Relaxed structures: amorphous Ta41Zn24Ti23W12 oxide

A learned potential made each cell by melting and quenching, and DFT then relaxed it at 0 K.

A cell of the glass, with its volume free (O69Ta14Ti7W4Zn8), relaxed in r2SCAN+rVV10:
102
Lattice="10.9146 0 0 0 10.9146 0 0 0 10.9146" pbc="T T T"
W 3.729 8.393 0.039
O 3.36 1.25 0.162
O 2.291 7.152 0.2
W 8.53 0.138 0.331
O 10.831 8.392 0.343
Zn 1.434 2.124 0.498
O 2.359 3.851 0.592
O 8.271 4.307 0.634
O 8.155 9.248 0.575
O 10.656 3.047 0.838
Ti 8.994 7.67 0.76
O 7.384 6.74 0.888
O 10.247 10.77 0.992
O 10.611 6.06 1.136
O 5.733 2.138 1.296
O 4.676 7.921 1.49
Zn 5.605 6.144 1.569
O 7.884 0.903 1.745
Ta 0.804 9.676 1.653
O 1.436 0.664 1.804
Ti 2.754 4.152 2.233
O 4.268 5.066 2.428
O 1.156 7.803 2.516
O 2.723 9.698 2.53
Ti 8.23 4.346 2.62
O 9.389 7.657 2.647
Ti 2.872 0.611 2.995
W 0.158 6.377 2.952
Ti 6.234 1.854 3.085
O 6.792 5.292 3.108
O 4.706 0.637 3.21
O 2.715 2.595 3.238
O 1.454 5.166 3.193
O 8.013 2.8 3.499
O 9.636 5.051 3.508
Zn 3.911 8.513 3.45
O 10.873 9.806 3.463
O 8.08 9.941 3.463
O 5.483 3.188 3.895
O 4.609 6.949 4.167
W 9.04 8.743 4.188
Ta 5.112 5.187 4.367
O 1.992 0.708 4.655
O 10.651 7.037 4.716
O 6.826 0.923 4.833
O 9.949 1.161 4.92
O 7.708 7.793 4.986
O 4.068 9.642 5.105
Zn 5.017 0.373 5.23
Ti 2.706 2.76 5.222
O 3.548 4.393 5.164
Ta 0.453 10.602 5.288
Ta 8.344 1.883 5.526
Zn 9.748 5.3 5.606
O 9.759 9.48 5.712
O 1.537 9.121 5.839
O 6.218 5.537 5.884
O 8.621 3.7 6.026
O 4.031 1.827 6.162
O 1.331 3.094 6.273
Zn 0.9 7.284 6.534
O 2.859 7 6.641
Ta 3.497 8.688 6.675
O 0.4 5.404 6.841
Ta 7.075 7.47 6.839
O 6.509 2.729 6.881
O 8.443 6.002 6.876
O 5.337 8.274 6.96
O 0.443 0.317 7.11
Ti 7.197 4.514 7.219
O 8.742 1.15 7.26
O 8.044 8.763 7.614
Ta 4.769 2.729 7.83
O 5.183 4.578 7.924
Ta 1.167 4.169 8.01
O 2.926 3.348 8.243
O 2.858 9.659 8.204
Ta 10.187 0.907 8.45
O 6.719 6.504 8.547
O 10.643 2.881 8.558
O 0.378 7.696 8.596
O 4.257 0.95 8.702
Zn 9.526 8.492 8.721
O 8.023 4.245 9.022
O 2.086 5.655 9.056
Zn 4.055 5.573 9.174
O 9.578 10.316 9.381
Ta 2.728 0.073 9.576
O 1.088 0.978 9.622
O 5.702 2.705 9.57
O 10.849 4.926 9.645
O 4.343 7.531 9.559
O 9.102 6.879 9.976
O 9.079 1.693 10.108
Ta 7.265 5.674 10.128
Ta 0.663 6.688 10.154
O 6.886 0.251 10.293
Ta 9.639 3.544 10.361
O 4.504 10.04 10.532
Ta 5.295 1.247 10.624
O 5.509 5.305 10.639
O 2.112 9.626 10.884

A cell of the glass, with its volume free (O66Ta12Ti8W4Zn8), relaxed in r2SCAN+rVV10:
98
Lattice="11.1016 0 0 0 11.1016 0 0 0 11.1016" pbc="T T T"
O 6.01 9.074 0.019
O 10.299 6.096 0.062
O 10.871 2.278 0.244
Zn 5.842 6.035 0.223
O 7.657 6.811 0.444
O 3.824 10.123 0.686
O 1.324 10.871 0.688
O 9.039 3.859 0.755
O 3.04 4.26 0.896
O 6.155 4.342 0.909
Ti 3.126 0.654 0.986
O 4.689 1.79 1.004
W 9.208 6.865 1.232
O 9.378 0.242 1.327
Ta 9.411 2.113 1.538
O 1.534 8.481 1.531
O 9.63 8.585 1.53
Zn 10.978 10.091 1.682
O 7.515 2.037 1.797
O 0.461 4.385 1.777
O 5.132 7.12 1.793
Ta 5.163 9.055 1.778
Ta 5.837 2.878 1.925
W 2.121 4.563 2.43
O 6.509 9.945 2.594
O 2.731 6.248 2.69
O 3.166 0.576 2.764
O 9.282 5.91 2.794
Zn 8.369 10.335 2.806
O 7.194 7.257 3.224
Ti 2.122 7.981 3.197
O 3.708 9.118 3.16
O 10.078 2.462 3.317
O 5.026 4.198 3.258
O 2.691 3.151 3.371
Ti 5.713 6.018 3.377
O 10.394 10.536 3.549
Zn 10.373 4.488 3.629
O 5.913 1.918 3.812
O 0.345 7.519 3.868
O 1.022 4.958 4.317
O 1.578 9.537 4.373
Ta 3.046 10.804 4.447
O 8.297 0.537 4.478
O 1.296 0.98 4.476
O 7.21 5.155 4.51
O 9.015 8.505 4.507
Ti 4.158 3.115 4.728
O 4.889 6.649 4.709
W 8.26 6.742 4.678
Ta 10.661 1.107 4.792
Ta 10.803 9.051 4.914
O 2.48 7.162 5.087
W 7.004 1.545 5.249
O 3.737 1.427 5.267
O 9.794 5.891 5.254
O 4.615 10.22 5.333
Ta 0.86 6.272 5.745
O 8.177 2.744 5.828
O 3.277 4.164 5.883
O 10.829 2.52 6.093
O 5.595 3.126 6.059
O 10.693 10.707 6.098
O 7.366 7.211 6.161
Zn 7.149 4.317 6.347
Ti 3.862 6.734 6.397
O 0.07 7.966 6.432
O 6.358 0.55 6.587
O 2.565 10.782 6.612
Ta 4.376 0.155 7.032
O 5.098 5.427 7.144
O 0.26 5.089 7.197
O 2.29 6.386 7.322
O 4.732 7.92 7.401
Ti 4.095 3.632 7.547
Zn 0.909 10.836 7.604
Ta 0.289 3.196 7.79
O 4.28 1.835 7.854
Ta 6.51 6.6 7.913
O 7.678 5.196 7.964
O 2.186 3.33 8.165
O 0.255 1.397 8.45
O 6.999 8.382 8.568
O 4.77 10.369 8.645
Zn 1.178 6.214 8.898
O 10.095 3.69 9.109
O 4.261 4.129 9.333
O 1.525 10.269 9.342
Ta 5.317 8.721 9.422
O 5.535 6.644 9.594
O 0.855 7.726 9.974
O 1.212 4.658 10.132
O 3.526 8.203 10.058
Zn 0.782 0.93 10.245
Ti 2.756 3.607 10.165
O 2.523 1.873 10.659
Ta 1.938 8.998 10.678
Ti 10.533 4.123 10.818

A cell of the glass, with its volume free (O69Ta14Ti7W4Zn8), relaxed in r2SCAN+rVV10:
102
Lattice="10.9154 0 0 0 10.9154 0 0 0 10.9154" pbc="T T T"
Ta 1.521 3.68 0.033
W 5.235 2.692 0.133
O 3.336 3.471 0.319
Zn 4.912 10.262 0.306
Ti 3.627 6.912 0.354
Ti 1.904 9.788 0.43
O 10.492 7.554 0.575
O 4.603 8.401 0.568
O 0.177 10.375 0.846
O 4.594 1.158 0.885
O 1.044 2.123 1.241
O 9.425 3.098 1.333
Ta 9.548 9.092 1.334
Ti 10.284 1.38 1.439
O 4.98 5.999 1.436
Zn 6.252 7.518 1.408
O 8.745 5.688 1.529
O 5.749 3.377 1.74
O 0.767 4.462 1.778
O 7.717 8.675 1.817
O 8.801 10.882 1.796
O 2.79 9.81 1.949
O 2.648 6.443 2.121
W 9.913 4.787 2.414
O 5.509 10.246 2.582
O 7.001 1.52 2.992
Zn 1.942 2.998 2.983
Ti 7.307 10.32 2.995
W 4.002 5.834 3.126
O 3.625 3.935 3.152
O 10.165 8.745 3.154
O 10.243 1.564 3.292
Ta 3.729 10.761 3.338
O 2.258 1.06 3.39
O 4.819 7.562 3.449
Ta 5.472 2.92 3.635
O 10.589 6.075 3.599
O 9.123 3.92 3.786
O 5.747 5.008 3.848
O 4.656 1.317 4.144
Ta 8.486 2.075 4.178
O 7.208 8.776 4.28
O 8.298 0.07 4.484
Zn 0.822 1.17 4.613
Ta 10.262 7.639 4.704
O 3.469 9.564 4.724
O 6.959 3.101 4.833
O 1.122 3.19 4.894
O 3.374 6.2 4.872
Ta 4.298 7.895 5.349
O 4.728 3.499 5.584
O 8.776 6.652 5.625
O 0.846 7.959 5.623
O 5.927 6.763 5.748
Ti 6.085 4.745 5.758
O 9.197 1.846 5.874
O 9.244 8.985 5.887
O 0.294 10.802 5.851
Ta 7.434 8.069 5.952
Ti 9.472 10.885 6.084
O 5.632 9.173 6.264
O 7.728 4.447 6.574
Ta 1.047 3.605 6.708
O 10.647 4.979 6.882
O 3.254 7.961 6.92
O 2.348 2.012 7.136
Zn 1.463 8.928 7.225
O 6.564 0.902 7.314
Zn 4.107 3.379 7.425
O 2.451 4.599 7.49
O 5.298 4.982 7.56
O 10.732 2.514 7.738
Ta 8.903 5.302 7.682
O 7.482 9.128 7.738
O 4.01 10.702 7.676
W 5.822 10.353 7.796
O 9.362 0.053 7.939
O 7.383 6.658 7.896
Zn 2.91 6.39 8.002
O 1.171 7.337 8.474
O 1.187 10.639 8.486
Ta 2.889 1.021 8.696
Ta 10.674 1.012 8.819
O 9.607 6.915 8.988
O 4.308 2.205 9.145
O 8.483 4.315 9.137
Ti 5.859 5.777 9.117
Ta 8.091 8.055 9.282
O 4.282 6.651 9.442
O 5.981 10.114 9.569
O 1.5 2.151 9.651
O 0.108 4.74 10.001
Ta 0.563 6.652 10.09
O 5.692 4.394 10.175
O 3.037 10.735 10.271
O 9.785 1.447 10.395
O 6.892 7.136 10.354
O 8.916 9.308 10.353
O 6.806 2.054 10.493
Zn 8.473 3.033 10.51
O 2.193 5.628 10.585
O 2.001 8.052 10.832

A cell of the glass, with its volume free (O70Ta14Ti8W4Zn7), relaxed in r2SCAN+rVV10:
103
Lattice="11.2438 0 0 0 11.2438 0 0 0 11.2438" pbc="T T T"
Ta 4.607 7.665 0.031
O 3.086 6.465 0.148
Ti 1.307 6.014 0.369
O 9.469 10.161 0.641
O 8.658 7.538 0.736
O 3.336 9.035 0.776
O 5.766 1.054 0.936
Ta 4.765 10.715 0.936
O 0.026 7.111 0.968
O 3.653 2.928 1.088
O 10.342 3.667 1.323
O 0.601 9.566 1.448
Ta 10.116 8.587 1.501
O 7.313 5.366 1.648
O 5.462 7.508 1.735
O 3.159 0.035 1.919
O 1.474 4.953 1.923
Ta 2.213 9.678 2.297
O 4.465 5.178 2.381
Ta 3.072 3.919 2.525
O 5.318 9.953 2.611
Ta 6.074 6.05 2.821
Ta 11.005 4.024 3.028
O 10.118 0.207 3.067
O 2.649 8.062 3.188
O 9.816 8.71 3.288
O 1.34 2.995 3.453
O 10.668 5.667 3.741
O 7.229 7.363 3.945
O 7.663 10.076 3.882
O 3.86 3.112 4
O 9.638 3.08 3.975
Ti 6.065 9.079 3.969
O 1.627 10.446 4.006
W 9.336 10.616 4.336
O 2.658 5.493 4.407
O 4.758 7.483 4.4
O 6.205 5.129 4.55
Zn 2.31 2.054 4.849
O 7.01 2.547 4.885
W 3.006 7.128 4.868
Zn 5.309 3.458 5.116
O 3.727 0.858 5.182
Zn 10.741 6.958 5.178
O 1.251 7.941 5.179
O 8.982 0.847 5.414
O 5.519 9.904 5.409
O 10.502 9.794 5.488
W 8.625 2.774 5.561
Ta 7.549 6.333 5.595
Ta 1.222 9.869 5.727
O 8.471 4.67 5.77
O 9.054 7.318 6.162
O 10.553 2.846 6.351
O 3.022 9.777 6.447
O 0.93 0.384 6.472
O 1.766 2.943 6.523
Ta 4.537 11.186 6.506
O 0.079 5.847 6.707
O 3.241 7.049 6.714
O 6.387 6.842 6.936
O 4.729 3.182 7.006
O 6.179 0.876 7.153
Ti 0.491 4.327 7.275
O 7.938 9.641 7.284
O 8.091 2.647 7.384
O 0.596 8.861 7.458
Ta 0.022 1.574 7.629
O 3.531 0.911 7.917
Zn 3.879 8.63 7.904
Ta 3.11 2.824 8.028
Zn 8.889 8.154 8.018
Ti 6.387 2.765 8.095
O 5.259 9.935 8.111
O 2.114 4.599 8.237
Ti 6.93 10.677 8.203
O 10.037 0.408 8.293
O 6.377 4.596 8.515
Zn 2.76 6.296 8.64
O 10.729 3.429 8.69
Ti 6.233 6.325 8.769
O 1.448 1.789 8.903
O 7.909 6.912 9.246
O 4.442 7.194 9.184
W 0.718 8.844 9.212
O 2.497 9.42 9.211
O 10.068 8.971 9.449
Zn 2.385 0.132 9.518
O 6.244 2.101 9.715
O 3.865 3.211 9.681
O 1.149 7.129 9.676
O 7.916 10.93 9.764
O 0.508 10.571 10.097
Ta 9.722 11.047 10.229
O 8.839 4.687 10.542
Ta 10.302 3.559 10.62
O 3.858 0.553 10.674
O 9.991 1.639 10.712
O 0.632 4.614 10.672
O 6.061 6.321 10.772
Ti 4.752 2.105 10.969
O 5.502 9.36 10.958
Ti 7.89 6.163 11.181

A cell of the glass, with its volume free (O69Ta14Ti7W4Zn8), relaxed in r2SCAN+rVV10:
102
Lattice="11.0114 0 0 0 11.0114 0 0 0 11.0114" pbc="T T T"
W 4.116 7.29 0.049
O 10.538 7.362 0.465
O 3.055 5.995 0.551
O 1.512 2.416 0.816
Ti 2.276 4.116 0.871
O 3.161 8.708 0.873
Ta 7.106 9.054 0.991
O 8.914 9.42 1.106
O 5.517 7.545 1.233
O 7.128 2.116 1.344
Ta 0.431 1.028 1.353
Ti 4.099 0.22 1.629
O 0.435 9.63 1.618
O 9.983 2.405 1.742
Ta 8.431 3.751 1.668
O 6.154 10.626 1.7
O 0.827 4.886 1.769
O 2.267 0.169 1.858
O 9.164 5.462 1.903
Ta 10.751 6.548 2.145
O 6.646 4.545 2.165
O 3.296 3.971 2.307
O 1.536 7.332 2.473
Ta 2.107 9.11 2.498
O 4.768 1.585 2.56
Zn 6.383 6.406 2.787
O 7.171 8.294 2.825
Zn 9.855 9.845 2.946
Zn 5.017 3.642 3.017
O 4.01 9.688 2.985
W 6.705 1.046 3.099
O 10.954 0.558 3.192
O 8.441 0.801 3.168
O 9.788 7.769 3.204
O 8.758 3.537 3.632
Zn 1.731 4.563 3.594
Ti 10.086 2.11 3.921
O 6.541 2.508 4.137
O 4.79 7.193 4.19
O 0.739 2.982 4.343
O 0.056 5.753 4.287
O 1.522 9.181 4.333
O 6.181 10.837 4.322
O 7.557 5.993 4.417
Ta 5.232 9.12 4.502
Ti 8.299 8.005 4.552
O 8.898 9.697 4.621
Ti 7.507 4.282 4.925
O 5.387 4.517 4.913
O 2.802 5.393 4.91
O 3.543 2.552 5.104
O 9.552 1.671 5.497
O 6.75 8.493 5.45
O 1.587 0.525 5.631
Ti 1.836 2.271 5.689
Ta 4.28 6.081 5.684
O 4.104 9.72 5.736
O 9.189 4.586 5.933
O 9.507 7.314 5.911
W 10.549 5.735 6.013
Zn 9.054 10.949 6.043
Ta 1.243 9.736 6.138
Ta 4.891 3.028 6.41
O 6.83 3.305 6.561
O 0.89 4.824 6.795
O 10.557 9.975 6.788
O 3.518 7.328 6.879
O 0.881 7.785 6.9
O 5.868 6.129 7.062
O 4.76 1.449 7.292
O 3.866 4.356 7.313
O 1.834 2.541 7.497
Zn 4.197 10.648 7.48
O 7.961 0.171 7.623
Zn 9.888 8.149 7.712
O 2.411 9.806 7.659
Zn 7.654 2.086 7.827
O 7.745 8.039 7.888
O 9.306 3.115 8.146
O 10.045 6.023 8.141
Ta 2.291 7.841 8.3
O 5.622 9.766 8.355
Ta 2.12 4.158 8.506
Ta 6.619 6.645 8.654
Ta 7.38 9.764 8.75
O 2.129 6.062 8.829
O 7.793 5.307 9.023
W 9.61 4.494 9.154
O 9.406 9.232 9.339
O 6.656 2.192 9.472
O 0.382 4.154 9.499
O 3.755 8.255 9.518
O 1.028 8.633 9.657
O 5.218 6.244 9.91
O 2.962 3.757 10.093
O 7.004 8.189 10.282
O 7.265 10.668 10.491
Ta 10.645 9.193 10.741
O 10.82 0.179 10.809
Ti 6.322 1.249 10.841
O 8.96 3.975 10.807
O 4.533 0.748 10.967

A cell of the glass, with its volume free (O66Ta12Ti8W4Zn8), relaxed in r2SCAN+rVV10:
98
Lattice="10.857 0 0 0 10.857 0 0 0 10.857" pbc="T T T"
Ta 1.486 3.98 0.106
O 0.52 9.47 0.094
O 3.649 10.551 0.095
Ta 1.726 0.328 0.158
Zn 4.864 4.059 0.267
O 7.094 8.521 0.421
O 4.722 7.269 0.506
O 6.36 1.275 0.582
O 1.714 2.066 0.654
W 8.013 0.737 1.095
O 3.105 4.439 1.131
O 1.803 7.496 1.154
O 9.028 2.118 1.45
Zn 4.865 0.305 1.465
O 0.335 4.31 1.466
W 5.961 8.023 1.622
Zn 3.23 6.238 1.68
O 5.958 4.233 1.817
O 1.817 10.482 1.949
Ta 0.755 8.822 2.16
O 10.041 7.688 2.259
O 5.43 9.559 2.369
O 7.86 10.545 2.503
O 3.871 1.399 2.625
Zn 9.996 3.424 2.606
O 6.814 6.77 2.622
O 8.733 4.927 2.848
O 10.388 10.231 3.015
O 4.064 7.294 3.054
Ta 6.835 4.74 3.335
Ti 9.202 6.669 3.568
O 1.72 8.389 3.662
O 10.427 2.204 4.021
W 9.025 10.15 4.187
Ta 3.309 0.985 4.288
O 7.006 3.111 4.328
O 8.465 8.468 4.268
O 10.644 6.356 4.511
O 2.605 5.977 4.628
W 3.364 7.941 4.633
O 3.748 9.81 4.558
O 7.887 0.672 4.708
O 2.44 2.694 4.665
O 5.364 4.961 4.757
O 7.663 6.036 4.803
Zn 3.489 4.301 4.885
O 4.863 1.345 5.26
O 1.617 0.516 5.396
O 5.018 7.657 5.537
Ta 0.504 2.353 5.568
O 0.639 4.2 5.817
O 9.804 10.399 5.784
Ti 6.028 2.982 5.89
Ta 1.109 6.095 5.987
Zn 5.19 10.329 6.023
O 2.207 7.828 6.096
Ta 6.313 6.287 6.16
Ti 8.202 0.644 6.559
O 6.959 10.11 6.634
O 9.607 2.302 6.697
O 4.325 3.482 6.668
O 6.91 4.437 6.926
O 10.59 6.896 7.04
O 6.824 1.86 7.057
O 7.579 7.105 7.218
O 3.586 10.249 7.215
Ti 1.703 10.832 7.272
O 2.285 5.363 7.379
O 0.914 1.645 7.494
O 5.031 5.977 7.673
O 0.458 9.71 7.92
Ta 3.674 4.423 8.239
Ti 9.252 6.929 8.221
O 9.049 0.303 8.262
Zn 6.909 9.449 8.454
O 9.038 5.2 8.609
Ta 10.062 2.105 8.657
Ti 7.398 4.365 8.761
O 5.3 8.439 8.799
O 8.56 8.699 8.806
O 5.627 0.03 9.085
O 2.349 0.232 9.085
Zn 6.321 1.759 9.149
Ta 3.971 9.891 9.11
O 8.243 2.703 9.256
O 5.61 3.526 9.319
O 2.78 3.283 9.363
O 2.79 8.328 9.378
Ta 10.068 9.724 9.38
Ti 5.308 6.713 9.467
O 10.51 7.715 9.544
O 0.109 3.397 9.576
O 4.028 5.503 9.842
O 6.836 5.834 9.789
O -0.001 0.765 9.9
O 1.426 5.713 10.045
Ti 1.403 7.462 10.174
O 8.753 10.526 10.742
